Mn6In2N (P4/mmm)

Mn6In2N was modelled from Ti6In2N (P4/mmm; itself a constructed crystal) by replacing Ti by Mn.

Structure relaxed by r2SCAN in the program VASP. Relaxed separately: PBEsol (VASP) and the machine-learned potential PET-OMat-S.

Computing times, on virtual CPUs of a shared Intel Xeon server
Method | k-points | One run
r2SCAN (VASP) | 8×8×4 | not given
PBEsol (VASP) | 8×8×4 | not given
PET-OMat-S | n/a | under 1 s on 1 CPU
PBEsol+DMFT (w2dynamics) | 8×8×4 | 19 min on 8 CPUs
One run is the wall time to compute the 9-atom cell from scratch, at fixed geometry with those k-points, plus any analysis of its bands, orbitals and charges, which differs between methods. DMFT's k-points and times are for primitive cells, which can have fewer atoms, and one run covers its bands and all the iterations of its loop.

r2SCAN tends to overstate a metal's moments. The formation energy's elemental references include antiferromagnetic fcc Mn. The density of states is a broadened average over interpolated bands, and can be 20% or more from the value at the Fermi level itself. The spins were started parallel, and another order may lie lower.

Formation energy (eV/atom): r2SCAN gives −0.173, PBEsol gives 0.010, PET-OMat-S gives −0.003
Spin moment per atom (μB): r2SCAN gives 2.38, PBEsol gives 1.22
Volume per atom (Å³): r2SCAN gives 14.87, PBEsol gives 12.30, PET-OMat-S gives 13.61
Bulk modulus (GPa): PET-OMat-S gives 46
Density of states at E_F (states/eV per atom): r2SCAN gives 0.60, PBEsol gives 0.99

It has no band gap in r2SCAN, and the states at the Fermi level are mainly Mn d. Local-orbital LDA in the program SIESTA disagrees on the density of states at E_F, giving 1.24 states/eV per atom. The hybrid HSE06 in the program VASP has no result, as it failed a test of convergence. Dynamical mean-field theory (PBEsol+DMFT in w2dynamics; U = 6.8 eV and J = 0.76 eV on Mn d; a static U of 6 eV on N p) describes the paramagnet at 600 K. Such results depend on U and J, and some true Mott insulators stay metals. The paramagnet is a bad metal, in which d electrons of Mn scatter too strongly to form quasiparticles, so it has no mass enhancement. It has unscreened d moments of up to 3.6 μB.

At 0 K, PET-OMat-S finds no imaginary vibration in a supercell of 36 atoms.

The crystal is tetragonal (P4/mmm). Its primitive cell in POSCAR format:
Mn6In2N
1.0
4.0386 0 0
0 4.0386 0
0 0 8.2025
N Mn In
1 6 2
Direct
0 0 0
0 0.5 0.5
0.5 0 0.5
0 0.5 0
0.5 0 0
0 0 0.2567
0 0 0.7433
0.5 0.5 0.2554
0.5 0.5 0.7446